Relaxed structures from a DFT study of randomly placed Al atoms on Ta sites in Ta2N (P-3m1); 3.0 per 100 lattice sites, or 5% of the Ta sites

They can include metastable forms, forms that only their symmetry keeps from distorting, and reference structures, such as a clean host or a free molecule. Many lattices were held, and may come from another functional. Learned potentials proposed many of the starting structures, and made any amorphous part.

A periodic cell (6 Al, 66 N and 126 Ta atoms), relaxed in PBEsol with the lattice free:
198
Lattice="6.1234 -5.3001 9.6632 9.1777 10.6097 0.0095 -7.6541 7.9714 9.6759" pbc="T T T"
Ta 0.014 1.755 1.231
Ta 6.125 7.054 1.239
Ta 7.657 9.709 1.24
Ta 4.63 4.411 1.26
Al 7.65 6.21 3.469
Ta 1.54 0.884 3.598
Ta 4.607 0.897 3.598
Ta 0.004 3.54 3.604
Ta 3.073 3.555 3.611
Ta 6.13 3.554 3.604
Ta 1.545 6.199 3.606
Ta 4.629 6.2 3.612
Ta 3.07 8.847 3.591
Ta 6.133 8.842 3.596
Ta 9.165 8.84 3.619
Ta 4.587 11.496 3.59
Ta 7.65 11.501 3.619
N 3.081 -0.011 4.835
N 4.616 2.649 4.831
N -1.534 2.656 4.841
N 1.533 2.653 4.839
N 7.659 2.662 4.838
N -0.003 5.314 4.839
N 3.071 5.323 4.837
N 9.087 5.346 4.801
N 6.215 5.357 4.808
N 7.643 7.883 4.81
N 1.533 7.968 4.837
N 10.711 7.959 4.835
N 9.182 10.611 4.842
N 4.579 13.263 4.84
N 4.597 8.044 4.861
N 3.129 10.574 4.864
N 6.045 10.568 4.855
Ta 4.611 4.431 6.046
Ta 1.529 -0.891 6.065
Ta 4.608 -0.896 6.083
Ta -0.001 1.755 6.073
Ta 3.074 1.768 6.061
Ta 6.135 1.756 6.071
Ta -1.541 4.419 6.066
Ta 1.543 4.429 6.068
Ta 7.655 4.427 6.094
Ta -0.009 7.089 6.073
Ta 3.075 7.094 6.065
Ta 6.112 7.092 6.073
Ta 9.171 7.071 6.08
Ta 12.239 7.065 6.067
Ta 1.532 9.736 6.061
Ta 7.628 9.715 6.054
Ta 6.105 12.347 6.066
Ta 3.049 12.364 6.067
Ta 4.577 15.029 6.081
Al 4.582 9.732 6.22
Ta 3.076 -1.758 8.432
Ta 6.146 -1.776 8.435
Ta 1.534 0.902 8.432
Ta 4.606 0.888 8.435
Ta 7.677 0.879 8.435
Ta 6.126 3.538 8.43
Ta 9.195 3.531 8.441
Ta 12.248 3.537 8.432
Ta -3.08 3.571 8.446
Ta -0.011 3.561 8.432
Ta 3.063 3.554 8.431
Ta -4.595 6.212 8.424
Ta -1.545 6.223 8.429
Ta 1.514 6.22 8.435
Ta 4.588 6.21 8.431
Ta 7.659 6.196 8.448
Ta 10.722 6.197 8.433
Ta 13.788 6.189 8.438
Ta -3.045 8.857 8.413
Ta 3.031 8.858 8.427
Ta 6.123 8.855 8.434
Ta 9.182 8.858 8.442
Ta -1.52 11.494 8.417
Ta 1.513 11.505 8.429
Ta 4.569 11.538 8.432
Ta 7.633 11.521 8.437
Ta -0.008 14.149 8.412
Ta -0.015 8.866 8.466
Ta 3.037 14.166 8.465
N 4.602 -2.651 9.666
N 7.691 -2.66 9.672
N 3.065 0.003 9.669
N 6.133 -0.003 9.669
N 9.212 -0.021 9.675
N 10.733 2.633 9.667
N -1.537 2.673 9.672
N 1.522 2.665 9.662
N 4.593 2.659 9.67
N 7.656 2.657 9.667
N -0.02 5.325 9.664
N 3.056 5.321 9.657
N 6.115 5.311 9.669
N 9.185 5.309 9.668
N 12.25 5.307 9.664
N -3.069 5.409 9.698
N -4.516 7.943 9.701
N -1.632 7.933 9.712
N -7.635 7.965 9.675
N 1.526 7.978 9.677
N 4.579 7.987 9.664
N 7.639 7.977 9.671
N 10.713 7.956 9.671
N -3.063 10.622 9.677
N 3.051 10.623 9.677
N 6.096 10.619 9.671
N 9.169 10.624 9.672
N -0.018 10.721 9.713
N -1.459 13.225 9.704
N 1.434 13.237 9.706
N 4.572 13.269 9.684
N -0.001 15.907 9.675
N 3.048 15.933 9.686
Ta 4.599 -0.887 10.908
Ta 7.673 -0.897 10.902
Ta -0.013 1.778 10.901
Ta 3.054 1.771 10.894
Ta 6.127 1.765 10.904
Ta 9.187 1.76 10.893
Ta -1.558 4.448 10.896
Ta 1.516 4.434 10.882
Ta 4.583 4.427 10.899
Ta 7.645 4.424 10.901
Ta 10.713 4.417 10.886
Ta -6.099 7.082 10.904
Ta -0.038 7.094 10.887
Ta 3.044 7.088 10.888
Ta 6.111 7.083 10.901
Ta 9.174 7.078 10.903
Ta 12.25 7.067 10.906
Ta -4.569 9.714 10.929
Ta -1.523 9.725 10.893
Ta 1.499 9.749 10.898
Ta 4.573 9.742 10.919
Ta 7.638 9.735 10.913
Ta 10.705 9.724 10.909
Ta 3.019 12.4 10.912
Ta 6.098 12.393 10.909
Ta 1.529 15.033 10.928
Ta 4.59 15.053 10.902
Al -0.009 12.372 11.05
Al -3.067 7.09 11.063
Ta 1.538 6.208 13.243
Ta 3.057 -1.743 13.271
Ta 1.523 0.917 13.278
Ta 4.589 0.916 13.272
Ta 0.009 3.558 13.258
Ta 3.054 3.56 13.256
Ta 6.114 3.56 13.277
Ta -4.598 6.193 13.263
Ta -1.496 6.197 13.272
Ta 4.587 6.204 13.255
Ta 7.645 6.2 13.285
Ta 3.053 8.849 13.261
Ta 6.106 8.847 13.291
Ta 0.001 8.857 13.263
Ta 9.167 8.863 13.274
Ta 1.531 11.509 13.271
Ta 4.586 11.513 13.278
Ta 7.633 11.515 13.279
Ta 3.019 14.154 13.277
Ta 6.112 14.18 13.272
N 3.056 0.017 14.502
N -1.532 2.674 14.5
N 4.581 2.678 14.504
N 1.528 2.77 14.532
N -3.056 5.331 14.507
N 0.071 5.29 14.528
N 6.104 5.318 14.506
N 2.996 5.354 14.538
N 1.595 7.929 14.53
N 4.498 7.917 14.534
N -1.527 7.962 14.514
N 7.643 7.967 14.511
N 3.039 10.62 14.502
N 6.111 10.625 14.517
N 9.172 10.627 14.514
N 4.583 13.28 14.501
Ta 0.006 1.8 15.723
Ta 3.035 1.799 15.714
Ta -1.51 4.438 15.731
Ta 4.542 4.457 15.721
Ta 0.039 7.066 15.741
Ta 6.089 7.081 15.724
Ta 1.531 9.72 15.746
Ta 4.567 9.719 15.722
Ta 7.645 9.734 15.735
Ta 3.038 12.395 15.73
Ta 6.102 12.389 15.75
Al 1.541 4.467 15.87
Al 3.039 7.06 15.868
Ta 0.012 3.545 18.105
Ta 1.532 6.211 18.09
Ta 3.078 8.856 18.108
Ta 7.652 11.512 18.109

A periodic cell (6 Al, 66 N and 126 Ta atoms), relaxed in PBEsol with the lattice free:
198
Lattice="10.7059 7.9445 -0.0046 -4.5991 7.9542 9.6759 7.6524 -7.9568 9.6712" pbc="T T T"
Ta 3.077 1.763 1.242
Ta 4.592 4.417 1.244
Ta 7.651 4.387 1.219
Ta 9.174 7.048 1.233
Ta 3.064 -1.792 3.588
Ta 1.532 0.869 3.593
Ta 4.593 0.864 3.604
Ta 7.65 0.858 3.594
Ta -0.002 3.537 3.594
Ta 3.065 3.526 3.611
Ta 6.135 3.522 3.592
Ta 9.198 3.521 3.575
Ta 4.593 6.18 3.599
Ta 7.658 6.171 3.6
Ta 10.721 6.157 3.596
Ta 9.184 8.815 3.592
N 3.062 -0.023 4.835
N 6.142 -0.002 4.843
N 9.185 0.007 4.837
N 1.525 2.64 4.832
N 4.608 2.63 4.83
N 7.668 2.623 4.836
N 10.708 2.623 4.83
N -0.005 5.306 4.834
N 3.056 5.313 4.839
N 6.122 5.286 4.835
N 9.185 5.264 4.829
N 7.641 7.944 4.831
N 10.716 7.931 4.831
N 4.572 7.952 4.83
N 9.177 10.591 4.825
N 4.512 -2.712 4.865
N 12.321 5.229 4.855
Ta 12.299 1.755 6.048
Ta 6.083 -3.565 6.063
Ta 4.596 -0.909 6.066
Ta 7.658 -0.91 6.083
Ta 0.002 1.753 6.071
Ta 3.059 1.752 6.069
Ta 6.113 1.759 6.085
Ta 9.211 1.762 6.089
Ta -1.536 4.424 6.067
Ta 1.527 4.412 6.073
Ta 4.589 4.404 6.067
Ta 7.658 4.396 6.078
Ta 10.74 4.393 6.058
Ta 9.177 7.046 6.057
Ta 12.248 7.018 6.057
Ta 0 7.075 6.082
Ta 3.053 7.059 6.091
Ta 6.111 7.055 6.069
Ta 4.587 9.728 6.061
Ta 7.645 9.71 6.06
Al 13.79 4.368 6.19
Al 7.654 0.879 8.295
Al 3.093 8.862 8.335
Ta 7.647 -4.42 8.434
Ta 3.066 -1.758 8.418
Ta 6.127 -1.752 8.437
Ta 12.239 -1.775 8.428
Ta 9.177 -1.748 8.447
Ta 1.534 0.883 8.432
Ta 4.612 0.879 8.443
Ta 10.696 0.871 8.438
Ta 13.754 0.893 8.404
Ta 16.831 0.868 8.411
Ta -0.015 3.532 8.437
Ta 3.054 3.537 8.436
Ta 6.126 3.521 8.444
Ta 9.166 3.508 8.444
Ta 12.232 3.514 8.409
Ta 15.311 3.533 8.413
Ta -1.546 6.187 8.437
Ta 4.572 6.191 8.449
Ta 7.635 6.171 8.424
Ta 10.708 6.167 8.423
Ta 6.078 8.825 8.425
Ta 9.15 8.821 8.427
Ta 4.56 11.469 8.428
Ta 7.619 11.474 8.433
Ta 6.102 14.126 8.436
Ta 1.531 6.21 8.451
Ta 0.019 8.838 8.452
N 6.2 0.043 9.647
N 9.106 0.039 9.648
N 7.641 2.563 9.649
N 6.107 -5.306 9.674
N 9.185 -5.302 9.678
N 4.586 -2.667 9.667
N 7.653 -2.645 9.675
N 10.727 -2.648 9.672
N 13.775 -2.644 9.671
N 3.058 -0.01 9.667
N 12.262 -0.001 9.67
N 15.288 -0.002 9.667
N 18.346 -0.008 9.661
N 4.592 2.648 9.677
N 10.717 2.645 9.668
N 13.778 2.642 9.674
N 1.523 2.653 9.672
N -0.008 5.299 9.664
N 3.053 5.301 9.682
N 6.106 5.295 9.67
N 9.167 5.286 9.656
N 12.245 5.286 9.666
N 7.619 7.941 9.658
N 10.698 7.939 9.651
N -1.534 7.956 9.671
N 1.591 7.992 9.654
N 4.516 8.043 9.67
N 3.101 10.499 9.667
N 0 10.606 9.679
N 6.032 10.556 9.685
N 9.153 10.588 9.659
N 4.562 13.247 9.661
N 7.631 13.242 9.666
Ta 7.653 -6.189 10.906
Ta 6.123 -3.536 10.91
Ta 9.19 -3.535 10.911
Ta 4.6 -0.88 10.89
Ta 7.653 -0.881 10.927
Ta 10.707 -0.877 10.896
Ta 13.768 -0.901 10.919
Ta 3.056 1.768 10.904
Ta 6.121 1.759 10.927
Ta 9.174 1.76 10.918
Ta 12.24 1.761 10.91
Ta 15.302 1.752 10.923
Ta -1.544 4.413 10.89
Ta 1.525 4.423 10.904
Ta 4.581 4.417 10.919
Ta 7.631 4.407 10.897
Ta 10.697 4.408 10.901
Ta 13.77 4.414 10.917
Ta -3.066 7.066 10.899
Ta 0.001 7.071 10.898
Ta 3.055 7.084 10.915
Ta 6.086 7.071 10.891
Ta 9.154 7.05 10.879
Ta 12.236 7.063 10.896
Ta 1.541 9.717 10.915
Ta 7.598 9.708 10.885
Ta 10.683 9.702 10.877
Ta 6.089 12.339 10.888
Al 4.531 9.682 11.011
Ta -0.018 3.524 13.25
Ta 9.177 8.833 13.242
Ta 6.11 -1.763 13.274
Ta 9.179 -1.767 13.274
Ta 1.509 0.891 13.26
Ta 4.564 0.888 13.276
Ta 7.645 0.901 13.292
Ta 10.704 0.892 13.26
Ta 13.769 0.874 13.266
Ta 3.039 3.532 13.295
Ta 6.105 3.546 13.285
Ta 12.224 3.549 13.268
Ta 15.29 3.525 13.27
Ta 9.171 3.558 13.285
Ta 1.511 6.163 13.299
Ta 4.579 6.186 13.271
Ta 7.655 6.196 13.268
Ta 10.692 6.199 13.252
Ta 13.747 6.188 13.267
Ta 6.145 8.818 13.258
Ta 7.637 11.462 13.254
N 4.58 -2.642 14.503
N 3.04 0.008 14.512
N 6.108 0.001 14.516
N 9.188 0.008 14.515
N 1.436 2.602 14.539
N 10.697 2.644 14.505
N 13.753 2.643 14.494
N 4.582 2.652 14.513
N 7.653 2.659 14.522
N 3.055 5.306 14.521
N 6.111 5.311 14.51
N 12.218 5.312 14.508
N 9.178 5.405 14.545
N 7.698 7.927 14.532
N 10.629 7.995 14.546
N 9.228 10.625 14.536
Ta 3.032 1.769 15.74
Ta 6.109 1.775 15.747
Ta 7.655 4.444 15.737
Ta 10.686 4.431 15.739
Ta 13.756 4.42 15.731
Ta 6.128 7.074 15.746
Ta 12.176 7.095 15.718
Ta 4.574 -0.881 15.751
Ta 9.165 1.776 15.765
Ta 4.573 4.413 15.757
Al 9.18 7.099 15.874
Al 10.663 9.719 15.854
Ta 4.59 0.889 18.113
Ta 6.114 3.538 18.116
Ta 9.183 3.531 18.115
Ta 10.71 6.185 18.088

A periodic cell (6 Al, 66 N and 126 Ta atoms), relaxed in PBEsol with the lattice free:
198
Lattice="-6.1096 5.3051 9.6721 -10.7095 -7.9531 -4.8491 3.0698 -10.6051 9.6785" pbc="T T T"
Ta -10.66 -9.741 -1.229
Ta -12.229 -7.066 -1.238
Ta -9.161 -7.091 -1.235
Ta -7.645 -4.424 -1.237
Ta -4.587 -4.416 -1.238
N -9.114 -10.641 -0.047
N -10.706 -7.959 -0.009
N -7.65 -8.049 -0.037
N -12.24 -5.287 -0.001
N -9.187 -5.301 -0.01
N -6.116 -5.31 -0.008
N -4.583 -2.65 -0.008
Ta -7.658 -11.487 1.248
Ta -6.134 -8.856 1.242
Ta -9.181 -8.84 1.235
Ta -10.711 -6.197 1.229
Ta -7.651 -6.205 1.221
Ta -4.591 -6.197 1.23
Ta -9.19 -3.537 1.232
Ta -6.117 -3.541 1.231
Ta -3.058 -3.53 1.234
Ta -4.577 -0.881 1.214
Ta -1.538 -0.872 1.248
Ta -7.649 -15.044 3.586
Ta -9.166 -12.389 3.603
Ta -6.114 -12.383 3.617
Ta -10.696 -9.725 3.586
Ta -7.636 -9.725 3.612
Ta -4.577 -9.729 3.602
Ta -12.231 -7.062 3.596
Ta -9.171 -7.062 3.593
Ta -6.104 -7.061 3.603
Ta -3.04 -7.066 3.598
Ta -13.772 -4.412 3.575
Ta -10.706 -4.416 3.594
Ta -7.637 -4.402 3.593
Ta -4.569 -4.406 3.596
Ta -1.494 -4.418 3.615
Ta -9.164 -1.76 3.595
Ta -3.036 -1.763 3.603
Ta -6.105 -1.747 3.603
Ta -4.581 0.883 3.591
N -6.121 -15.909 4.836
N -4.584 -13.261 4.838
N -12.213 -10.597 4.832
N -9.183 -10.604 4.835
N -6.112 -10.613 4.84
N -3.044 -10.609 4.836
N -10.701 -7.965 4.828
N -7.649 -7.961 4.831
N -4.578 -7.951 4.834
N -1.503 -7.957 4.831
N -12.253 -5.294 4.828
N -9.176 -5.297 4.832
N -6.109 -5.295 4.834
N -3.049 -5.298 4.834
N 0.094 -5.246 4.807
N -13.772 -2.659 4.824
N -10.71 -2.651 4.829
N -7.639 -2.644 4.84
N -4.579 -2.645 4.842
N -1.511 -2.644 4.838
N -9.166 0.009 4.827
N -3.055 0.003 4.843
N -10.619 -13.3 4.858
N -7.719 -13.314 4.863
N -6.11 0.097 4.863
Ta -7.648 -16.78 6.078
Ta -6.144 -14.143 6.063
Ta -10.699 -11.517 6.07
Ta -7.659 -11.507 6.065
Ta -4.582 -11.496 6.07
Ta -1.507 -11.489 6.077
Ta -12.25 -8.83 6.078
Ta -9.167 -8.834 6.079
Ta -6.11 -8.848 6.068
Ta -3.045 -8.831 6.066
Ta 0.013 -8.827 6.081
Ta -13.761 -6.183 6.082
Ta -10.716 -6.188 6.079
Ta -7.648 -6.19 6.06
Ta -4.572 -6.179 6.075
Ta -1.506 -6.177 6.057
Ta 1.541 -6.183 6.072
Ta -15.321 -3.529 6.077
Ta -12.233 -3.526 6.074
Ta -9.177 -3.528 6.068
Ta -6.116 -3.53 6.074
Ta -3.043 -3.525 6.077
Ta 0.009 -3.536 6.085
Ta -13.774 -0.896 6.071
Ta -10.704 -0.875 6.069
Ta -7.63 -0.862 6.059
Ta -4.593 -0.861 6.072
Ta -1.525 -0.882 6.083
Ta -3.082 1.779 6.068
Al -9.17 -14.154 6.224
Al -6.116 1.776 6.22
Al -10.706 -9.71 8.279
Al 1.543 -9.709 8.285
Al -15.257 -7.037 8.297
Al -13.77 -4.452 8.293
Ta -10.715 -15.032 8.421
Ta -7.636 -15.033 8.426
Ta -12.205 -12.355 8.427
Ta -6.117 -12.375 8.432
Ta -3.043 -12.367 8.441
Ta 0.034 -12.357 8.443
Ta -9.182 -12.345 8.431
Ta -13.73 -9.702 8.438
Ta -7.661 -9.722 8.439
Ta -4.573 -9.721 8.436
Ta -1.48 -9.726 8.443
Ta -12.251 -7.063 8.446
Ta -9.197 -7.087 8.445
Ta -6.109 -7.072 8.43
Ta -3.034 -7.067 8.435
Ta 0.023 -7.085 8.43
Ta -10.715 -4.425 8.435
Ta -7.644 -4.42 8.432
Ta -4.57 -4.416 8.439
Ta -12.242 -1.786 8.436
Ta -9.171 -1.767 8.437
Ta -6.107 -1.754 8.429
Ta -3.043 -1.773 8.444
Ta -7.649 0.882 8.423
Ta -4.575 0.886 8.417
Ta -6.112 3.57 8.435
Ta -1.508 -4.426 8.453
N -12.168 -10.568 9.64
N -9.246 -10.565 9.642
N 0.101 -10.55 9.646
N -10.709 -8.048 9.624
N -13.82 -7.905 9.639
N -12.315 -5.265 9.63
N -10.695 -13.259 9.673
N -7.655 -13.261 9.669
N -4.58 -13.257 9.673
N -6.11 -10.603 9.666
N -3.04 -10.602 9.667
N 3.006 -10.572 9.662
N -7.649 -7.953 9.671
N -4.577 -7.952 9.669
N -1.501 -7.956 9.672
N 1.542 -7.958 9.674
N -9.174 -5.303 9.66
N -6.113 -5.306 9.671
N -3.048 -5.307 9.682
N -10.71 -2.661 9.669
N -7.642 -2.651 9.675
N -4.582 -2.64 9.676
N -9.16 0.009 9.676
N -6.1 0.025 9.679
N -3.064 0.016 9.673
N -7.618 2.648 9.676
N -4.586 2.642 9.673
Ta -9.182 -14.137 10.918
Ta -10.709 -11.484 10.91
Ta -7.657 -11.482 10.894
Ta -4.581 -11.487 10.905
Ta -12.235 -8.82 10.896
Ta -9.194 -8.833 10.915
Ta -6.121 -8.838 10.902
Ta -3.042 -8.835 10.896
Ta 0.027 -8.823 10.922
Ta -10.721 -6.2 10.876
Ta -7.659 -6.186 10.908
Ta -4.577 -6.187 10.905
Ta -1.491 -6.182 10.896
Ta -9.181 -3.547 10.905
Ta -6.11 -3.537 10.907
Ta -3.044 -3.537 10.914
Ta -7.633 -0.881 10.918
Ta -4.584 -0.895 10.921
Ta -6.118 1.785 10.939
Ta -12.25 -12.372 13.278
Ta -9.167 -12.37 13.274
Ta -10.695 -9.725 13.277
Ta -7.623 -9.716 13.272
Ta -4.562 -9.712 13.259
Ta -9.156 -7.074 13.268
Ta -6.086 -7.068 13.288
Ta -3.038 -7.063 13.264
Ta -7.613 -4.416 13.271
Ta -4.556 -4.408 13.261
Ta -6.08 -1.735 13.28
N -9.165 -10.602 14.511
N -7.629 -7.953 14.513
N -4.494 -7.985 14.538
N -1.577 -7.981 14.537
N -6.079 -5.289 14.512
N -3.046 -5.293 14.508
N -4.564 -2.652 14.505
Ta -9.166 -8.836 15.744
Ta -6.079 -8.831 15.744
Ta -4.555 -6.206 15.753
Ta -1.537 -6.194 15.754
Ta -3.023 -3.516 15.756
